Relaxed structures: Rb2TeBr4I2

In Rb2TeBr4I2, one Br atom in 20 was replaced by Cl or Se. All runs used one cell of 45 atoms, in which the atoms and the lattice relaxed.

Rb2TeBr4I2 (I4/m), relaxed in r2SCAN+rVV10 (our DFT code):
{"group": "I4/m", "cell": {"a": 7.614, "c": 11.483}, "sites": [["Br", "8h", 0.1968, 0.7022, 0], ["I", "4e", 0, 0, 0.2564], ["Rb", "4d", 0, 0.5, 0.25], ["Te", "2a", 0, 0, 0]]}

Rb2TeBr4I2 (I4/m), relaxed in revM06 (VASP):
{"group": "I4/m", "cell": {"a": 7.828, "c": 11.015}, "sites": [["Br", "8h", 0.2048, 0.2769, 0], ["I", "4e", 0, 0, 0.264], ["Rb", "4d", 0, 0.5, 0.25], ["Te", "2a", 0, 0, 0]]}

Cl substituting for Br in Rb2TeBr4I2 (I4/m), 1 in 20, relaxed in HSE06 (our DFT code) (doubtful):
45
Lattice="0 0 -11.5879 3.9557 11.899 -5.7939 11.9382 -3.99 -5.7939" pbc="T T T"
Rb 11.92 7.91 -20.267
Te 11.937 -3.957 -17.382
Br 10.453 1.672 -17.382
Te 11.924 3.947 -17.382
Br 9.648 5.413 -17.382
Br 13.395 6.221 -17.382
Br 10.507 9.583 -17.382
Br 6.297 10.568 -17.382
Rb 11.956 -0.048 -14.569
I 7.97 -0.01 -14.523
Rb 7.944 3.954 -14.49
Rb 3.957 7.93 -14.468
I 7.935 7.923 -14.524
Rb 11.92 7.91 -14.497
I 3.954 3.946 -14.444
I 11.927 3.943 -14.447
Br 10.279 -1.411 -11.588
Te 7.972 -0.003 -11.588
Br 5.659 1.419 -11.588
Br 13.58 1.363 -11.588
Cl 1.254 2.253 -11.588
Br 9.375 2.309 -11.588
Br 6.498 5.627 -11.588
Br 14.511 5.612 -11.588
Br 2.259 6.459 -11.588
Br 10.232 6.478 -11.588
Te 7.939 7.919 -11.588
Br 5.644 9.363 -11.588
I 0.012 0.029 -8.654
Rb 4.014 -0.01 -8.673
I 7.97 -0.01 -8.653
I 3.954 3.946 -8.732
I 11.927 3.943 -8.729
Rb 7.944 3.954 -8.685
Rb 3.957 7.93 -8.708
I 7.935 7.923 -8.652
Rb 11.956 -0.048 -8.607
Br 9.611 -2.571 -5.794
Br 5.431 -1.689 -5.794
Br 2.548 1.637 -5.794
Br 6.269 2.535 -5.794
Te 3.95 3.951 -5.794
Br 5.366 6.264 -5.794
I 0.012 0.029 -2.934
Rb 4.014 -0.01 -2.915

Cl substituting for Br in Rb2TeBr4I2 (I4/m), 1 in 20, relaxed in PBEsol (our DFT code):
45
Lattice="0 0 -11.3279 3.8124 11.4932 -5.664 11.5211 -3.859 -5.664" pbc="T T T"
Rb 11.497 7.639 -19.812
Te 11.524 -3.833 -16.992
Br 9.972 1.574 -16.992
Te 11.503 3.812 -16.992
Br 9.261 5.335 -16.992
Br 13.03 6.052 -16.992
Br 9.998 9.226 -16.992
Br 6.106 10.068 -16.992
I 7.69 -0.015 -14.258
I 7.655 7.652 -14.259
Rb 11.536 -0.047 -14.239
Rb 7.663 3.816 -14.159
Rb 11.497 7.639 -14.171
I 3.82 3.812 -14.058
I 11.507 3.805 -14.062
Rb 3.819 7.658 -14.149
Br 9.949 -1.495 -11.328
Te 7.69 -0.007 -11.328
Br 13.07 1.441 -11.328
Br 5.428 1.497 -11.328
Cl 1.34 2.207 -11.328
Br 9.172 2.258 -11.328
Br 6.144 5.402 -11.328
Br 13.871 5.383 -11.328
Br 2.217 6.133 -11.328
Br 9.907 6.135 -11.328
Te 7.658 7.649 -11.328
Br 5.41 9.165 -11.328
I 3.82 3.812 -8.598
I 11.507 3.805 -8.594
Rb 3.867 -0.011 -8.477
Rb 7.663 3.816 -8.497
Rb 3.819 7.658 -8.506
I 0.013 0.018 -8.399
I 7.69 -0.015 -8.398
Rb 11.536 -0.047 -8.417
I 7.655 7.652 -8.397
Br 9.245 -2.365 -5.664
Br 5.366 -1.599 -5.664
Br 2.331 1.551 -5.664
Br 6.078 2.319 -5.664
Te 3.811 3.816 -5.664
Br 5.311 6.078 -5.664
I 0.013 0.018 -2.929
Rb 3.867 -0.011 -2.851

Cl substituting for Br in Rb2TeBr4I2 (I4/m), 1 in 20, relaxed in r2SCAN (our DFT code):
45
Lattice="0 0 -11.5757 3.8658 11.66 -5.7879 11.6917 -3.9182 -5.7879" pbc="T T T"
Rb 11.672 7.748 -20.247
Br 10.147 1.604 -17.364
Te 11.668 3.864 -17.364
Br 9.405 5.377 -17.364
Br 13.189 6.124 -17.364
Br 10.198 9.353 -17.364
Br 6.194 10.256 -17.364
Rb 11.704 -0.05 -14.564
I 7.802 -0.015 -14.53
Rb 7.772 3.872 -14.474
Rb 11.672 7.748 -14.48
Rb 3.87 7.768 -14.453
I 7.767 7.762 -14.531
I 3.867 3.864 -14.405
I 11.672 3.858 -14.409
Br 10.098 -1.466 -11.576
Te 0.01 0.027 -11.576
Te 7.803 -0.007 -11.576
Br 13.257 1.408 -11.576
Br 5.501 1.464 -11.576
Cl 1.332 2.23 -11.576
Br 9.253 2.294 -11.576
Br 6.28 5.479 -11.576
Br 14.118 5.464 -11.576
Br 2.232 6.247 -11.576
Br 10.054 6.27 -11.576
Te 7.772 7.758 -11.576
Br 5.49 9.252 -11.576
Rb 3.926 -0.014 -8.661
I 3.867 3.864 -8.746
Rb 7.772 3.872 -8.677
I 11.672 3.858 -8.742
Rb 3.87 7.768 -8.699
I 0.019 0.022 -8.623
I 7.802 -0.015 -8.622
Rb 11.704 -0.05 -8.587
I 7.767 7.762 -8.621
Br 9.398 -2.434 -5.788
Br 5.402 -1.624 -5.788
Br 2.41 1.571 -5.788
Br 6.163 2.4 -5.788
Te 3.86 3.87 -5.788
Br 5.333 6.169 -5.788
I 0.019 0.022 -2.953
Rb 3.926 -0.014 -2.915

Cl substituting for Br in Rb2TeBr4I2 (I4/m), 1 in 20, relaxed in r2SCAN+rVV10 (our DFT code):
45
Lattice="0 0 -11.456 3.7725 11.3965 -5.728 11.4301 -3.8365 -5.728" pbc="T T T"
Rb 11.407 7.572 -20.043
Br 9.868 1.533 -17.184
Te 11.401 3.774 -17.184
Br 9.152 5.295 -17.184
Br 12.932 6.02 -17.184
Br 9.909 9.105 -17.184
Br 6.074 9.949 -17.184
Rb 11.439 -0.054 -14.417
I 7.624 -0.02 -14.398
I 7.59 7.583 -14.4
Rb 7.591 3.782 -14.325
Rb 3.777 7.59 -14.309
Rb 11.407 7.572 -14.325
I 3.778 3.774 -14.236
I 11.405 3.767 -14.241
Br 9.899 -1.487 -11.456
Te 0.02 0.025 -11.456
Te 7.623 -0.012 -11.456
Br 12.927 1.426 -11.456
Br 5.339 1.477 -11.456
Cl 1.385 2.198 -11.456
Br 9.09 2.27 -11.456
Br 6.086 5.321 -11.456
Br 13.735 5.314 -11.456
Br 2.207 6.059 -11.456
Br 9.859 6.078 -11.456
Te 7.594 7.579 -11.456
Br 5.331 9.087 -11.456
I 3.778 3.774 -8.676
I 11.405 3.767 -8.671
Rb 3.833 -0.017 -8.572
Rb 7.591 3.782 -8.587
Rb 3.777 7.59 -8.603
Rb 11.439 -0.054 -8.495
I 0.023 0.016 -8.514
I 7.624 -0.02 -8.514
I 7.59 7.583 -8.512
Br 9.177 -2.318 -5.728
Br 5.332 -1.558 -5.728
Br 2.299 1.507 -5.728
Br 6.047 2.289 -5.728
Te 3.769 3.783 -5.728
Br 5.267 6.058 -5.728
I 0.023 0.016 -2.942
Rb 3.833 -0.017 -2.884

Cl substituting for Br in Rb2TeBr4I2 (I4/m), 1 in 20, relaxed in revM06 (VASP):
45
Lattice="0 0 -10.9999 3.8782 11.7129 -5.4999 11.7448 -3.941 -5.4999" pbc="T T T"
Rb 11.733 7.782 -19.252
Br 10.071 1.758 -16.5
Te 11.717 3.885 -16.5
Br 9.576 5.514 -16.5
Br 13.36 6.025 -16.5
Br 10.142 9.505 -16.5
Br 6.105 10.179 -16.5
I 7.831 -0.017 -13.906
I 7.796 7.793 -13.907
Rb 11.741 -0.05 -13.846
Rb 7.793 3.894 -13.761
Rb 3.881 7.797 -13.73
Rb 11.733 7.782 -13.748
I 3.861 3.86 -13.587
I 11.724 3.876 -13.593
Br 10.027 -1.573 -11
Te 0.04 0.034 -11
Te 7.832 -0.011 -11
Br 13.423 1.505 -11
Br 5.634 1.558 -11
Cl 1.501 2.118 -11
Br 9.382 2.186 -11
Br 6.185 5.629 -11
Br 14.072 5.622 -11
Br 2.101 6.163 -11
Br 9.967 6.182 -11
Te 7.803 7.787 -11
Br 5.645 9.406 -11
I 3.861 3.86 -8.413
I 11.724 3.876 -8.407
Rb 3.881 7.797 -8.27
Rb 11.741 -0.05 -8.153
Rb 3.944 -0.021 -8.223
Rb 7.793 3.894 -8.239
I 0.032 0.026 -8.096
I 7.831 -0.017 -8.094
I 7.796 7.793 -8.093
Br 9.605 -2.31 -5.5
Br 5.543 -1.772 -5.5
Br 2.312 1.697 -5.5
Br 6.052 2.292 -5.5
Te 3.864 3.879 -5.5
Br 5.455 6.071 -5.5
I 0.032 0.026 -2.904
Rb 3.944 -0.021 -2.776

Se substituting for Br in Rb2TeBr4I2 (I4/m), 1 in 20, spin-polarized, relaxed in HSE06 (our DFT code) (doubtful):
45
Lattice="0 0 -11.4481 3.9172 11.9872 -5.7241 12.042 -4.0927 -5.7241" pbc="T T T"
Rb 12.077 7.894 -20.19
Br 10.503 1.703 -17.172
Te 11.977 3.983 -17.172
Br 9.681 5.42 -17.172
Br 13.432 6.273 -17.172
Br 10.534 9.58 -17.172
Br 6.105 10.329 -17.172
Rb 3.858 8.111 -14.482
I 7.996 -0.083 -14.382
I 7.912 7.894 -14.38
Rb 11.881 0.075 -14.327
Rb 7.976 3.961 -14.297
I 3.859 3.859 -14.23
I 11.968 3.967 -14.241
Rb 12.077 7.894 -14.155
Br 10.321 -1.515 -11.448
Te 8.012 -0.103 -11.448
Te 0.126 0.123 -11.448
Br 13.636 1.18 -11.448
Br 5.708 1.324 -11.448
Se 1.746 2.13 -11.448
Br 9.444 2.215 -11.448
Br 6.47 5.596 -11.448
Br 14.262 5.693 -11.448
Br 10.182 6.441 -11.448
Br 2.217 6.617 -11.448
Te 7.893 7.892 -11.448
Br 5.604 9.35 -11.448
I 3.859 3.859 -8.667
I 11.968 3.967 -8.655
Rb 4.091 -0.18 -8.62
Rb 11.881 0.075 -8.569
Rb 7.976 3.961 -8.599
I 7.996 -0.083 -8.514
I 0.246 0.303 -8.54
I 7.912 7.894 -8.516
Rb 3.858 8.111 -8.414
Br 9.949 -2.375 -5.724
Br 5.468 -1.821 -5.724
Br 2.648 1.508 -5.724
Br 6.282 2.55 -5.724
Te 3.919 3.874 -5.724
Br 5.296 6.221 -5.724
I 0.246 0.303 -2.908
Rb 4.091 -0.18 -2.828

Se substituting for Br in Rb2TeBr4I2 (I4/m), 1 in 20, spin-polarized, relaxed in PBEsol (our DFT code):
45
Lattice="0 0 -11.0589 3.708 11.6019 -5.5294 11.7094 -4.0626 -5.5294" pbc="T T T"
Rb 11.682 7.596 -19.521
Br 9.961 1.66 -16.588
Te 11.607 3.817 -16.588
Br 9.398 5.379 -16.588
Br 13.185 6.025 -16.588
Br 10.027 9.169 -16.588
Br 5.842 9.884 -16.588
I 7.74 -0.133 -13.985
Rb 11.512 -0.063 -13.973
I 7.576 7.554 -13.983
Rb 3.668 7.966 -13.978
Rb 7.764 3.762 -13.777
I 11.607 3.769 -13.664
Rb 11.682 7.596 -13.656
I 3.587 3.568 -13.63
Br 10.049 -1.66 -11.059
Te 7.788 -0.168 -11.059
Te 0.223 0.249 -11.059
Br 13.119 1.026 -11.059
Br 5.534 1.337 -11.059
Br 9.3 2.096 -11.059
Se 1.96 2.206 -11.059
Br 6.026 5.324 -11.059
Br 13.678 5.611 -11.059
Br 9.774 5.986 -11.059
Br 2.093 6.281 -11.059
Te 7.564 7.552 -11.059
Br 5.369 9.163 -11.059
I 3.587 3.568 -8.487
I 11.607 3.769 -8.454
Rb 3.96 -0.27 -8.353
Rb 7.764 3.762 -8.341
I 7.74 -0.133 -8.133
Rb 11.512 -0.063 -8.145
I 0.185 0.245 -8.143
I 7.576 7.554 -8.135
Rb 3.668 7.966 -8.14
Br 9.761 -2.141 -5.529
Br 5.483 -1.87 -5.529
Br 2.534 1.287 -5.529
Br 6.114 2.4 -5.529
Te 3.726 3.687 -5.529
Br 5.087 6.042 -5.529
I 0.185 0.245 -2.916
Rb 3.96 -0.27 -2.706

Se substituting for Br in Rb2TeBr4I2 (I4/m), 1 in 20, spin-polarized, relaxed in r2SCAN (our DFT code):
45
Lattice="0 0 -11.4313 3.8092 11.7375 -5.7156 11.8002 -4.0369 -5.7156" pbc="T T T"
Rb 11.782 7.728 -20.142
Br 10.181 1.632 -17.147
Te 11.718 3.887 -17.147
Br 9.438 5.372 -17.147
Br 13.226 6.163 -17.147
Br 10.219 9.338 -17.147
Br 6.001 10.055 -17.147
I 7.837 -0.087 -14.383
I 7.735 7.716 -14.381
Rb 3.778 7.933 -14.445
Rb 11.653 0.028 -14.347
Rb 7.798 3.846 -14.264
I 3.757 3.764 -14.179
I 11.711 3.863 -14.198
Rb 11.782 7.728 -14.152
Br 10.163 -1.57 -11.431
Te 7.866 -0.108 -11.431
Te 0.131 0.135 -11.431
Br 13.331 1.214 -11.431
Br 5.583 1.382 -11.431
Se 1.773 2.159 -11.431
Br 9.346 2.19 -11.431
Br 6.216 5.443 -11.431
Br 13.913 5.524 -11.431
Br 9.968 6.201 -11.431
Br 2.183 6.399 -11.431
Te 7.708 7.717 -11.431
Br 5.441 9.245 -11.431
I 3.757 3.764 -8.684
I 11.711 3.863 -8.665
Rb 3.995 -0.176 -8.613
Rb 7.798 3.846 -8.598
I 7.837 -0.087 -8.479
Rb 11.653 0.028 -8.516
I 0.185 0.237 -8.497
I 7.735 7.716 -8.481
Rb 3.778 7.933 -8.418
Br 9.693 -2.298 -5.716
Br 5.453 -1.771 -5.716
Br 2.507 1.428 -5.716
Br 6.172 2.392 -5.716
Te 3.827 3.782 -5.716
Br 5.278 6.098 -5.716
I 0.185 0.237 -2.934
Rb 3.995 -0.176 -2.818

Se substituting for Br in Rb2TeBr4I2 (I4/m), 1 in 20, spin-polarized, relaxed in r2SCAN+rVV10 (our DFT code):
45
Lattice="0 0 -11.3279 3.706 11.4699 -5.664 11.5241 -3.959 -5.664" pbc="T T T"
Rb 11.476 7.553 -19.939
Br 9.882 1.563 -16.992
Te 11.437 3.792 -16.992
Br 9.175 5.288 -16.992
Br 12.959 6.049 -16.992
Br 9.922 9.085 -16.992
Br 5.899 9.801 -16.992
I 7.65 -0.093 -14.267
I 7.555 7.535 -14.266
Rb 3.688 7.73 -14.301
Rb 11.386 -0.001 -14.232
Rb 7.6 3.745 -14.134
I 11.429 3.765 -14.056
I 3.659 3.682 -14.032
Rb 11.476 7.553 -14.045
Br 9.973 -1.585 -11.328
Te 7.69 -0.112 -11.328
Te 0.128 0.132 -11.328
Br 13 1.253 -11.328
Br 5.432 1.398 -11.328
Se 1.764 2.17 -11.328
Br 9.179 2.164 -11.328
Br 6.002 5.289 -11.328
Br 13.558 5.346 -11.328
Br 9.752 6.006 -11.328
Br 2.159 6.204 -11.328
Te 7.517 7.54 -11.328
Br 5.268 9.085 -11.328
I 3.659 3.682 -8.624
I 11.429 3.765 -8.6
Rb 3.893 -0.164 -8.528
Rb 7.6 3.745 -8.521
I 7.65 -0.093 -8.389
Rb 11.386 -0.001 -8.424
I 0.145 0.194 -8.401
I 7.555 7.535 -8.39
Rb 3.688 7.73 -8.355
Br 9.418 -2.235 -5.664
Br 5.38 -1.703 -5.664
Br 2.376 1.378 -5.664
Br 6.039 2.26 -5.664
Te 3.731 3.699 -5.664
Br 5.231 5.972 -5.664
I 0.145 0.194 -2.927
Rb 3.893 -0.164 -2.8

Se substituting for Br in Rb2TeBr4I2 (I4/m), 1 in 20, spin-polarized, relaxed in revM06 (VASP):
45
Lattice="0 0 -10.7642 3.9218 11.8906 -5.3821 11.9318 -4.0191 -5.3821" pbc="T T T"
Rb 11.962 7.851 -18.956
Br 10.171 1.904 -16.146
Br 13.991 2.263 -16.146
Te 11.89 3.972 -16.146
Br 9.794 5.644 -16.146
Br 13.597 6.087 -16.146
Br 10.248 9.692 -16.146
Br 6.008 10.154 -16.146
I 7.933 -0.039 -13.667
I 7.878 7.857 -13.665
Rb 11.793 0.079 -13.505
Rb 3.852 8.028 -13.535
Rb 7.925 3.956 -13.427
Rb 11.962 7.851 -13.337
I 3.847 3.845 -13.235
I 11.879 3.932 -13.248
Br 10.105 -1.674 -10.764
Te 7.956 -0.056 -10.764
Te 0.111 0.115 -10.764
Br 13.646 1.417 -10.764
Br 5.833 1.609 -10.764
Se 1.812 2.035 -10.764
Br 9.599 2.08 -10.764
Br 6.169 5.765 -10.764
Br 14.028 5.772 -10.764
Br 9.925 6.141 -10.764
Te 7.853 7.851 -10.764
Br 5.753 9.559 -10.764
Br 9.602 9.927 -10.764
I 3.847 3.845 -8.293
I 11.879 3.932 -8.28
Rb 4.076 -0.165 -8.104
Rb 7.925 3.956 -8.101
Rb 11.793 0.079 -8.023
Rb 3.852 8.028 -7.993
I 7.933 -0.039 -7.861
I 0.184 0.218 -7.878
I 7.878 7.857 -7.863
Br 9.943 -2.182 -5.382
Br 2.518 1.627 -5.382
Br 6.158 2.375 -5.382
Te 3.926 3.879 -5.382
Br 5.484 6.096 -5.382
I 0.184 0.218 -2.886
Rb 4.076 -0.165 -2.66
